Relaxed crystal structures

Hf2Se3S3 (Pm), relaxed in HSE06+D3:
{"group": "Pm", "cell": {"a": 5.204, "b": 3.635, "c": 9.079, "beta": 97.26}, "sites": [["Hf", "1a", 0, 0, 0], ["Hf", "1b", 0.4303, 0.5, 0.6713], ["Se", "1a", 0.1747, 0, 0.4872], ["Se", "1a", 0.4767, 0, 0.8927], ["Se", "1b", 0.9529, 0.5, 0.7791], ["S", "1a", 0.6049, 0, 0.5102], ["S", "1b", 0.2401, 0.5, 0.1636], ["S", "1b", 0.8429, 0.5, 0.17]]}

HfS3 (P21/m), relaxed in HSE06+D3:
{"group": "P2_1/m", "cell": {"a": 5.029, "b": 3.565, "c": 8.789, "beta": 97.17}, "sites": [["Hf", "2e", 0.284, 0.25, 0.6575], ["S", "2e", 0.7622, 0.25, 0.5548], ["S", "2e", 0.4686, 0.25, 0.1684], ["S", "2e", 0.8785, 0.25, 0.1634]]}

HfSeS2 (P21/m), relaxed in HSE06+D3:
{"group": "P2_1/m", "cell": {"a": 5.21, "b": 3.616, "c": 8.892, "beta": 97.11}, "sites": [["Hf", "2e", 0.2852, 0.25, 0.6675], ["Se", "2e", 0.7627, 0.25, 0.5591], ["S", "2e", 0.476, 0.25, 0.1649], ["S", "2e", 0.8728, 0.25, 0.1591]]}

HfTiS6 (Pm), relaxed in HSE06+D3:
{"group": "Pm", "cell": {"a": 4.953, "b": 3.462, "c": 8.687, "beta": 97.18}, "sites": [["Hf", "1a", 0.284, 0, 0.659], ["Ti", "1b", 0.716, 0.5, 0.3458], ["S", "1b", 0.2364, 0.5, 0.4436], ["S", "1a", 0.7604, 0, 0.5495], ["S", "1b", 0.5383, 0.5, 0.8381], ["S", "1b", 0.1217, 0.5, 0.8452], ["S", "1a", 0.473, 0, 0.1804], ["S", "1a", 0.8797, 0, 0.1759]]}

MnHfSi2Se6 (R3), relaxed in HSE06+D3:
{"group": "R3", "cell": {"a": 6.385, "c": 19.311}, "sites": [["Hf", "3a", 0, 0, 0.3333], ["Mn", "3a", 0, 0, 0.6659], ["Si", "3a", 0, 0, 0.0577], ["Si", "3a", 0, 0, 0.9419], ["Se", "9b", 0.3388, 0.9928, 0.0884], ["Se", "9b", 0.654, 0.992, 0.9109]]}

HfZrS6 (Pm), relaxed in HSE06+D3:
{"group": "Pm", "cell": {"a": 5.042, "b": 3.577, "c": 8.791, "beta": 97.18}, "sites": [["Hf", "1a", 0.284, 0, 0.6575], ["Zr", "1b", 0.7158, 0.5, 0.3426], ["S", "1b", 0.2379, 0.5, 0.4459], ["S", "1a", 0.7626, 0, 0.5564], ["S", "1b", 0.5311, 0.5, 0.8312], ["S", "1b", 0.1224, 0.5, 0.8368], ["S", "1a", 0.4693, 0, 0.1678], ["S", "1a", 0.876, 0, 0.1622]]}
